Relaxed structures from a DFT study of F at the Σ5 (210)[001] symmetric tilt grain boundary in fcc Rh

They can include metastable forms and reference structures, such as a clean host or a free molecule. Learned potentials proposed many of the starting structures, and made any amorphous part.

A slab (FRh149, net moment 6.6 μB), relaxed in r2SCAN with the first 25 atoms held:
150
Lattice="9.5015 -4.2492 0 0 8.4984 0 0 0 37.74" pbc="T T F"
Rh 8.548 -3.457 17.471
Rh 2.847 0.792 17.471
Rh 6.647 0.792 17.471
Rh 0.946 5.041 17.471
Rh 4.747 5.041 17.471
Rh 6.647 -1.758 18.122
Rh 0.947 2.491 18.122
Rh 4.747 2.491 18.122
Rh 8.548 2.491 18.122
Rh 2.847 6.74 18.122
Rh 0.947 0.028 19.313
Rh 4.747 0.028 19.313
Rh 8.548 0.028 19.313
Rh 2.847 4.278 19.313
Rh 6.647 4.278 19.313
Rh 6.647 -1.56 20.485
Rh 0.947 2.688 20.485
Rh 4.747 2.688 20.485
Rh 8.548 2.688 20.485
Rh 2.847 6.938 20.485
Rh 8.548 -3.306 21.118
Rh 2.847 0.943 21.118
Rh 6.647 0.943 21.118
Rh 0.946 5.192 21.118
Rh 4.747 5.192 21.118
Rh 2.846 -0.076 6.493
Rh 6.646 -0.076 6.493
Rh 0.945 4.174 6.493
Rh 4.746 4.173 6.493
Rh 8.546 4.174 6.493
Rh 6.646 -2.636 7.255
Rh 0.945 1.614 7.255
Rh 4.745 1.614 7.255
Rh 8.546 1.614 7.255
Rh 2.845 5.863 7.255
Rh 4.745 -0.954 8.011
Rh 8.545 -0.954 8.011
Rh 2.845 3.295 8.011
Rh 6.645 3.295 8.011
Rh 0.944 7.544 8.011
Rh 8.546 -3.464 8.923
Rh 2.845 0.785 8.923
Rh 6.646 0.785 8.923
Rh 0.945 5.034 8.923
Rh 4.745 5.034 8.923
Rh 6.646 -1.754 9.775
Rh 0.945 2.495 9.775
Rh 4.746 2.495 9.775
Rh 8.546 2.495 9.775
Rh 2.845 6.744 9.775
Rh 0.945 -0.071 10.594
Rh 4.746 -0.071 10.594
Rh 8.547 -0.071 10.594
Rh 2.846 4.178 10.594
Rh 6.646 4.179 10.594
Rh 8.546 -2.624 11.459
Rh 2.845 1.626 11.458
Rh 6.646 1.625 11.458
Rh 0.945 5.875 11.458
Rh 4.746 5.875 11.459
Rh 2.846 -0.931 12.316
Rh 6.647 -0.931 12.316
Rh 0.946 3.318 12.316
Rh 4.747 3.318 12.316
Rh 8.547 3.318 12.316
Rh 0.946 0.76 13.127
Rh 4.746 0.76 13.126
Rh 8.547 0.76 13.127
Rh 2.846 5.01 13.126
Rh 6.647 5.01 13.127
Rh 4.747 -1.781 14.017
Rh 8.547 -1.781 14.017
Rh 2.846 2.468 14.017
Rh 6.646 2.468 14.017
Rh 0.946 6.717 14.017
Rh 2.847 -0.083 14.871
Rh 6.648 -0.083 14.872
Rh 0.947 4.167 14.871
Rh 4.747 4.167 14.872
Rh 8.548 4.167 14.872
Rh 6.647 -2.648 15.67
Rh 0.946 1.601 15.67
Rh 4.746 1.601 15.67
Rh 8.547 1.601 15.669
Rh 2.846 5.85 15.671
Rh 4.747 -0.913 16.567
Rh 8.548 -0.913 16.567
Rh 2.847 3.337 16.567
Rh 6.648 3.337 16.567
Rh 0.947 7.586 16.567
Rh 4.747 -0.755 22.038
Rh 8.548 -0.755 22.037
Rh 2.847 3.495 22.038
Rh 6.647 3.495 22.035
Rh 0.948 7.742 22.037
Rh 6.647 -2.471 22.91
Rh 0.948 1.775 22.906
Rh 4.747 1.778 22.911
Rh 8.548 1.779 22.901
Rh 2.848 6.026 22.91
Rh 2.848 0.092 23.712
Rh 6.649 0.089 23.715
Rh 0.946 4.335 23.729
Rh 4.747 4.341 23.713
Rh 8.548 4.342 23.709
Rh 4.749 -1.615 24.596
Rh 8.546 -1.615 24.601
Rh 2.849 2.634 24.6
Rh 6.648 2.633 24.592
Rh 0.948 6.882 24.595
Rh 8.542 0.939 25.441
Rh 6.652 5.19 25.448
Rh 0.947 0.941 25.451
Rh 4.744 0.942 25.452
Rh 2.853 5.186 25.462
Rh 2.845 -0.75 26.27
Rh 6.647 -0.744 26.285
Rh 0.936 3.502 26.264
Rh 4.753 3.503 26.282
Rh 8.55 3.497 26.264
Rh 6.654 1.807 27.128
Rh 0.939 6.051 27.134
Rh 4.747 6.053 27.141
Rh 8.554 -2.445 27.151
Rh 2.839 1.806 27.154
Rh 0.948 0.126 27.982
Rh 4.744 0.119 27.969
Rh 8.551 0.091 28.026
Rh 2.831 4.351 27.968
Rh 6.651 4.364 27.967
Rh 6.632 -1.601 28.806
Rh 4.761 2.653 28.812
Rh 8.551 2.659 28.806
Rh 2.846 6.9 28.806
Rh 0.946 2.65 28.862
Rh 8.586 -3.324 29.695
Rh 2.813 0.938 29.726
Rh 6.645 0.935 29.705
Rh 0.946 5.148 29.726
Rh 4.779 5.185 29.738
Rh 0.956 7.708 30.437
Rh 4.73 -0.753 30.476
Rh 8.535 -0.728 30.501
Rh 2.887 3.503 30.453
Rh 6.658 3.496 30.485
Rh 6.653 -2.48 31.245
Rh 4.744 1.784 31.223
Rh 8.544 1.847 31.243
Rh 2.855 6.042 31.235
F 8.049 -1.491 32.422

A slab (FRh150, net moment 8.5 μB), relaxed in r2SCAN with the first 25 atoms held:
151
Lattice="9.5015 -4.2492 0 0 8.4984 0 0 0 37.74" pbc="T T F"
Rh 8.548 -3.457 17.471
Rh 2.847 0.792 17.471
Rh 6.647 0.792 17.471
Rh 0.946 5.041 17.471
Rh 4.747 5.041 17.471
Rh 6.647 -1.758 18.122
Rh 0.947 2.491 18.122
Rh 4.747 2.491 18.122
Rh 8.548 2.491 18.122
Rh 2.847 6.74 18.122
Rh 0.947 0.028 19.313
Rh 4.747 0.028 19.313
Rh 8.548 0.028 19.313
Rh 2.847 4.278 19.313
Rh 6.647 4.278 19.313
Rh 6.647 -1.56 20.485
Rh 0.947 2.688 20.485
Rh 4.747 2.688 20.485
Rh 8.548 2.688 20.485
Rh 2.847 6.938 20.485
Rh 8.548 -3.306 21.118
Rh 2.847 0.943 21.118
Rh 6.647 0.943 21.118
Rh 0.946 5.192 21.118
Rh 4.747 5.192 21.118
F 2.841 -0.234 4.536
Rh 2.845 -0.069 6.424
Rh 6.651 -0.083 6.496
Rh 0.938 4.173 6.489
Rh 4.753 4.173 6.489
Rh 8.541 4.166 6.496
Rh 6.644 -2.637 7.255
Rh 0.948 1.614 7.261
Rh 4.742 1.614 7.261
Rh 8.547 1.612 7.255
Rh 2.845 5.844 7.265
Rh 8.548 -0.962 8.012
Rh 4.725 -0.943 8.005
Rh 2.844 3.305 8.012
Rh 6.642 3.287 8.012
Rh 0.963 7.556 8.005
Rh 8.545 -3.467 8.925
Rh 2.845 0.78 8.9
Rh 6.646 0.782 8.925
Rh 0.946 5.033 8.922
Rh 4.744 5.033 8.922
Rh 6.64 -1.754 9.768
Rh 0.955 2.488 9.775
Rh 4.735 2.488 9.775
Rh 8.552 2.496 9.767
Rh 2.845 6.743 9.775
Rh 0.953 -0.068 10.593
Rh 4.738 -0.068 10.593
Rh 8.548 -0.071 10.592
Rh 2.845 4.178 10.599
Rh 6.645 4.178 10.592
Rh 8.546 -2.622 11.456
Rh 2.845 1.636 11.492
Rh 6.646 1.627 11.456
Rh 0.945 5.876 11.459
Rh 4.746 5.876 11.459
Rh 2.846 -0.929 12.317
Rh 6.646 -0.93 12.312
Rh 0.941 3.321 12.316
Rh 4.751 3.321 12.316
Rh 8.548 3.319 12.313
Rh 0.941 0.761 13.127
Rh 4.751 0.761 13.127
Rh 8.545 0.762 13.125
Rh 2.846 5.011 13.127
Rh 6.648 5.011 13.125
Rh 4.747 -1.78 14.017
Rh 8.546 -1.78 14.018
Rh 2.846 2.47 14.019
Rh 6.647 2.47 14.018
Rh 0.945 6.719 14.017
Rh 2.847 -0.081 14.872
Rh 6.649 -0.082 14.872
Rh 0.946 4.169 14.873
Rh 4.749 4.169 14.873
Rh 8.547 4.168 14.872
Rh 6.647 -2.647 15.671
Rh 0.944 1.602 15.672
Rh 4.748 1.602 15.672
Rh 8.547 1.602 15.671
Rh 2.846 5.852 15.67
Rh 4.747 -0.912 16.567
Rh 8.548 -0.912 16.569
Rh 2.847 3.335 16.561
Rh 6.648 3.337 16.569
Rh 0.947 7.587 16.567
Rh 4.747 -0.757 22.038
Rh 8.548 -0.757 22.038
Rh 2.847 3.493 22.037
Rh 6.648 3.492 22.038
Rh 0.947 7.742 22.038
Rh 6.648 -2.474 22.91
Rh 0.947 1.775 22.911
Rh 4.747 1.775 22.911
Rh 8.548 1.775 22.91
Rh 2.847 6.024 22.91
Rh 2.847 0.09 23.712
Rh 6.648 0.09 23.712
Rh 0.947 4.339 23.712
Rh 4.747 4.339 23.712
Rh 8.548 4.339 23.712
Rh 4.747 -1.618 24.595
Rh 8.547 -1.618 24.595
Rh 2.846 2.631 24.595
Rh 6.647 2.632 24.595
Rh 0.946 6.881 24.595
Rh 0.947 0.937 25.454
Rh 4.747 0.937 25.454
Rh 8.548 0.937 25.454
Rh 2.847 5.186 25.454
Rh 6.648 5.186 25.454
Rh 2.846 -0.752 26.271
Rh 6.647 -0.752 26.271
Rh 0.946 3.498 26.271
Rh 4.746 3.498 26.271
Rh 8.547 3.498 26.271
Rh 8.547 -2.447 27.142
Rh 2.846 1.802 27.142
Rh 6.647 1.802 27.142
Rh 0.946 6.052 27.142
Rh 4.747 6.052 27.142
Rh 0.945 0.113 27.977
Rh 4.746 0.113 27.977
Rh 8.547 0.113 27.977
Rh 2.846 4.362 27.977
Rh 6.646 4.363 27.977
Rh 6.646 -1.592 28.814
Rh 0.946 2.657 28.814
Rh 4.746 2.657 28.814
Rh 8.547 2.657 28.814
Rh 2.846 6.906 28.814
Rh 8.546 -3.331 29.727
Rh 2.845 0.918 29.727
Rh 6.646 0.919 29.727
Rh 0.945 5.168 29.727
Rh 4.745 5.168 29.727
Rh 4.746 -0.763 30.489
Rh 8.547 -0.763 30.489
Rh 2.846 3.486 30.489
Rh 6.646 3.486 30.489
Rh 0.946 7.735 30.489
Rh 6.647 -2.457 31.247
Rh 0.946 1.792 31.247
Rh 4.747 1.792 31.247
Rh 8.547 1.793 31.247
Rh 2.846 6.042 31.247
